Relaxed surfaces of LaMg7Al5 (Imm2)

Miller indices refer to the conventional cell with roughly a = 5.6 Å, b = 9.9 Å, c = 9.9 Å. A slab's termination, or an adsorbate's site, needn't be the most stable one. Unless it was free, the lattice is the bulk crystal's, which may come from another functional.

A (001) slab (15 Al, 3 La and 21 Mg atoms), relaxed in r2SCAN with the first 13 atoms held:
39
Lattice="5.6152 0 0 0 9.8185 0 0 0 29.0214" pbc="T T F"
Mg 2.808 4.909 12.755
Mg 2.808 0 13.489
Al 1.406 2.51 13.787
Al 4.209 2.51 13.787
Al 1.406 7.308 13.787
Al 4.209 7.308 13.787
Al 0 4.909 14.111
Mg 0 0 14.751
La 2.808 4.909 16.15
Mg 0 2.844 16.244
Mg 0 6.974 16.244
Mg 2.808 1.456 16.266
Mg 2.808 8.362 16.266
Mg 0 0 7.931
Mg 0 4.909 8.456
Al 1.37 2.349 8.849
Al 4.246 2.349 8.849
Al 1.37 7.47 8.849
Al 4.246 7.47 8.849
Al 2.808 0 9.181
Mg 2.808 4.909 9.671
Mg 2.808 2.092 11.313
Mg 0 3.451 11.305
Mg 0 6.367 11.305
Mg 2.808 7.726 11.313
La 0 0 11.387
Mg 0 0 17.576
Mg 0 4.909 18.481
Al 1.409 2.403 18.757
Al 4.206 2.403 18.757
Al 1.409 7.416 18.757
Al 4.206 7.416 18.757
Al 2.808 0 18.972
Mg 2.808 4.909 20.023
La 0 0 20.724
Mg 0 3.384 21.195
Mg 0 6.434 21.195
Mg 2.808 1.9 21.341
Mg 2.808 7.919 21.341

A (001) slab (15 Al, 3 La and 21 Mg atoms), relaxed in r2SCAN with the first 13 atoms held:
39
Lattice="5.6152 0 0 0 9.8185 0 0 0 29.0466" pbc="T T F"
Mg 0 2.844 12.85
La 2.808 4.909 12.755
Mg 0 6.974 12.85
Mg 2.808 1.456 12.872
Mg 2.808 8.362 12.872
Mg 0 0 14.296
Mg 0 4.909 15.029
Al 1.402 2.399 15.328
Al 4.213 2.399 15.328
Al 1.402 7.419 15.328
Al 4.213 7.419 15.328
Al 2.808 0 15.651
Mg 2.808 4.909 16.291
Mg 2.808 1.994 7.738
Mg 2.808 7.825 7.738
Mg 0 3.416 7.926
Mg 0 6.402 7.926
La 0 0 8.279
Mg 2.808 4.909 9.062
Mg 2.808 0 10.118
Al 1.411 2.508 10.339
Al 4.205 2.508 10.339
Al 1.411 7.31 10.339
Al 4.205 7.31 10.339
Al 0 4.909 10.653
Mg 0 0 11.474
La 0 0 17.623
Mg 2.808 2.042 17.811
Mg 0 3.433 17.784
Mg 0 6.386 17.784
Mg 2.808 7.776 17.811
Mg 2.808 4.909 19.393
Mg 2.808 0 20.162
Al 1.366 2.472 20.296
Al 4.25 2.472 20.296
Al 0 4.909 20.293
Al 1.366 7.347 20.296
Al 4.25 7.347 20.296
Mg 0 0 21.2

A (010) slab (15 Al, 3 La and 21 Mg atoms), relaxed in r2SCAN with the first 13 atoms held:
39
Lattice="5.6152 0 0 0 9.8705 0 0 0 28.9113" pbc="T T F"
Mg 2.808 5.065 12.729
Mg 2.808 0.108 13.338
Al 1.402 7.521 13.672
Al 4.213 7.521 13.672
Al 1.406 2.586 13.783
Al 4.209 2.586 13.783
Mg 0 5.044 14.117
Mg 0 0.13 14.726
Mg 2.808 1.555 16.182
Al 0 2.91 16.182
La 2.808 4.949 16.182
Mg 0 7.223 16.182
Mg 2.808 8.485 16.182
Mg 0 0.086 7.917
Mg 0 5.066 8.42
Al 1.37 2.533 8.786
Al 4.246 2.533 8.786
Al 1.372 7.556 8.894
Al 4.243 7.556 8.894
Mg 2.808 0.1 9.126
Mg 2.808 5.071 9.674
Mg 2.808 2.285 11.267
Mg 0 3.551 11.275
Mg 0 6.491 11.266
Al 2.808 7.84 11.291
La 0 0.027 11.358
Mg 0 0.142 17.554
Mg 0 5.031 18.311
Al 1.405 2.573 18.632
Al 4.21 2.573 18.632
Al 1.408 7.501 18.692
Al 4.207 7.501 18.692
Mg 2.808 0.112 18.913
Mg 2.808 5.066 19.969
La 0 0.027 20.785
Al 2.808 7.994 21.041
Mg 0 3.497 21.086
Mg 0 6.528 21.111
Mg 2.808 2.137 21.27

A (011) slab (10 Al, 2 La and 14 Mg atoms), relaxed in r2SCAN with the first 9 atoms held:
26
Lattice="5.6152 0 0 2.8076 6.9611 0 0 0 28.0659" pbc="T T F"
Al 5.615 5.525 11.812
Mg 2.808 1.533 11.853
La 5.615 0.01 13.25
Al 4.209 3.604 13.285
Al 7.021 3.604 13.285
Mg 5.615 5.582 14.781
Mg 2.808 1.622 14.854
Mg 5.615 2.517 15.744
Mg 2.808 4.618 15.78
Mg 5.615 1.587 7.784
Mg 2.808 5.432 7.78
Mg 2.808 2.39 8.727
Mg 5.615 4.636 8.733
Al 1.388 0.005 9.885
Al 4.227 0.005 9.885
Mg 5.615 2.541 10.835
Mg 2.808 4.534 10.81
Al 1.414 0.079 16.887
Al 4.201 0.079 16.887
Mg 5.615 4.571 17.786
Mg 2.808 2.589 17.885
Al 2.808 5.631 18.829
Mg 5.615 1.61 18.922
La 5.615 6.942 20.014
Al 4.214 3.746 20.295
Al 7.017 3.746 20.295

A (101) slab (15 Al, 3 La and 21 Mg atoms), relaxed in r2SCAN with the first 15 atoms held:
39
Lattice="7.506 0 0 -1.0843 7.4273 0 0 0 29.9195" pbc="T T F"
Mg 3.183 3.738 12.338
Mg -0.63 7.035 12.701
La 5.415 1.808 14.017
Al 1.768 1.79 14.067
Mg 0.243 4.354 14.074
Al 4.906 5.42 14.067
Mg 2.149 6.557 14.074
Al 3.024 3.875 15.449
Mg -0.851 7.225 15.765
Mg 3.076 1.1 16.504
Al 0.716 2.699 16.51
Mg 5.777 4.224 16.504
Al 3.854 6.329 16.51
Mg 1.082 5.554 17.219
Mg 5.86 1.423 17.581
Mg 1.497 5.195 7.875
Al -0.538 3.726 9.149
Al 2.657 7.422 9.149
Mg 2.292 2.577 9.246
Mg 4.202 4.787 9.246
La -0.947 7.308 9.343
Al 5.096 2.084 10.425
Mg 1.269 5.393 10.969
Al 2.773 0.888 11.601
Mg 0.331 2.419 11.604
Al 5.944 4.555 11.601
Mg 4.076 6.75 11.604
Mg 1.143 0.948 18.933
Al -0.323 3.588 18.947
Mg 5.649 6.159 18.933
Al 2.824 7.229 18.947
La 3.31 3.628 18.952
Al 0.993 5.631 20.342
Mg 5.689 1.571 20.724
Al 2.9 0.841 21.255
Al 6.009 4.436 21.255
Mg 0.971 2.924 21.515
Mg 3.668 6.044 21.515
Mg -0.805 7.186 21.886

A (110) slab (15 Al, 3 La and 21 Mg atoms), relaxed in r2SCAN with the first 13 atoms held:
39
Lattice="7.506 0 0 1.0161 7.4369 0 0 0 28.8768" pbc="T T F"
Mg 5.283 2.547 12.72
Al 0.549 3.597 12.694
Mg 3.35 4.762 12.72
La 1.025 7.427 12.72
Al 4.884 7.38 12.746
Mg 6.193 5.26 14.132
Mg 2.344 1.873 14.434
Al 7.006 2.682 15.128
Al 5.124 0.61 15.157
Mg 1.47 4.797 15.157
Al 3.832 6.462 15.187
Mg 4.249 3.535 15.88
Mg 0.372 0.18 16.182
Al 2.644 5.252 7.821
Al 5.811 1.774 7.858
Mg 5.365 6.546 7.924
Mg 7.284 4.259 7.957
La 2.174 1.838 8.056
Mg 8.222 7.028 9.051
Mg 4.458 3.719 9.551
Al 4.87 0.859 10.29
Al 7.233 2.372 10.285
Al 1.596 4.475 10.265
Mg 3.494 6.637 10.275
Mg 6.34 5.373 10.999
Mg 2.477 2.014 11.362
Mg 3.22 0.745 17.521
La 6.448 5.552 17.537
Al 5.986 1.813 17.591
Mg 1.27 2.921 17.606
Al 2.783 5.518 17.605
Mg 4.234 3.527 19.207
Mg 0.231 0.009 19.304
Al 4.921 0.743 19.887
Al 3.911 6.342 19.933
Al 1.653 4.623 20.017
Mg 6.982 2.759 20.253
Mg 2.302 1.75 20.517
Mg 6.563 5.626 20.903

A (013) slab (20 Al, 4 La and 28 Mg atoms), relaxed in r2SCAN with the first 21 atoms held:
52
Lattice="5.6152 0 0 2.8076 15.5326 0 0 0 28.1399" pbc="T T F"
Mg 5.615 3.814 11.91
Mg 5.615 12.625 11.886
Mg 2.808 11.302 12.307
Mg 2.808 14.458 12.774
La 5.615 9.314 12.873
Al 1.402 1.528 12.99
Al 4.213 1.528 12.99
Mg 2.808 4.215 13.106
Mg 2.808 7.386 13.619
Mg 5.615 6.077 14.081
Al 5.615 14.889 14.059
Al 4.209 12.511 14.515
Al 7.021 12.511 14.515
Mg 5.615 3.315 15.006
Mg 2.808 10.037 15.029
Mg 2.808 1.992 15.427
Mg 2.808 5.149 15.894
La 5.615 0.004 15.993
Al 1.406 7.751 16.11
Al 4.209 7.751 16.11
Mg 5.615 10.438 16.226
Al 5.614 2.453 8.204
Al 1.456 0.241 8.341
Al 4.159 0.241 8.342
Mg 5.616 13.193 8.683
Mg 2.807 6.618 8.768
Mg 5.616 5.205 8.885
Mg 5.616 8.216 9.459
Mg 2.808 13.514 9.833
La 2.808 3.084 9.914
Al 4.267 10.831 9.885
Al 6.964 10.831 9.884
Mg 5.615 1.06 10.627
Al 2.807 8.69 10.897
Mg 5.615 15.377 11
Al 1.39 6.303 11.32
Al 4.226 6.304 11.321
Mg 5.615 13.649 16.727
Al 5.615 5.582 17.201
Mg 2.807 12.28 17.219
Al 1.402 3.219 17.693
Al 4.215 3.218 17.692
Mg 2.807 0.753 18.245
Mg 2.811 9.485 18.179
Mg 5.616 8.229 18.698
La 2.809 6.128 18.873
Mg 5.61 11.482 19.029
Al 4.137 14.063 19.163
Al 7.09 14.061 19.164
Mg 5.614 1.219 19.531
Mg 5.617 4.388 20.027
Mg 2.809 3.013 20.311

A (031) slab (20 Al, 4 La and 28 Mg atoms), relaxed in r2SCAN with the first 21 atoms held:
52
Lattice="5.6152 0 0 2.8076 15.5984 0 0 0 28.0175" pbc="T T F"
Mg 2.808 4.35 11.861
La 5.615 9.382 11.995
Al 1.406 1.665 12.08
Al 4.209 1.665 12.08
Mg 2.808 14.635 12.202
Mg 2.808 11.54 12.711
Mg 5.615 12.738 13.108
Mg 5.615 3.892 13.171
Al 1.402 6.384 13.528
Al 4.213 6.384 13.528
Mg 2.808 8.822 13.984
Mg 5.615 15.529 14.033
Al 5.615 1.217 14.46
Mg 2.808 13.718 14.967
La 2.808 3.152 15.101
Al 4.209 11.034 15.187
Al 7.021 11.034 15.187
Mg 5.615 8.406 15.309
Mg 5.615 5.311 15.817
Mg 2.808 6.509 16.214
Mg 5.615 13.261 16.278
Mg 2.808 12.351 7.824
Al 5.615 13.676 8.256
Mg 5.615 10.618 8.58
Al 4.26 7.912 9.035
Al 6.971 7.912 9.035
Mg 2.808 5.366 9.102
La 2.808 15.506 9.081
Mg 2.808 2.168 9.42
Mg 5.615 3.3 9.952
Mg 2.808 10.128 9.979
Al 4.209 12.593 10.4
Al 7.021 12.593 10.4
Mg 5.615 6.106 10.882
Mg 5.615 15.049 10.902
Al 2.808 7.45 11.377
Al 1.412 0.166 16.694
Al 4.203 0.166 16.694
Mg 5.615 2.594 17.148
Mg 2.808 9.278 17.092
Al 5.615 10.555 17.489
La 2.808 12.459 18.11
Al 1.458 4.776 18.226
Al 4.158 4.776 18.226
Mg 5.615 7.447 18.222
Mg 2.808 2.116 18.589
Mg 5.615 14.713 19.157
Mg 5.615 0.358 19.299
Mg 2.808 7.08 19.398
Al 4.173 9.621 19.658
Al 7.058 9.621 19.658
Mg 5.615 11.962 20.145
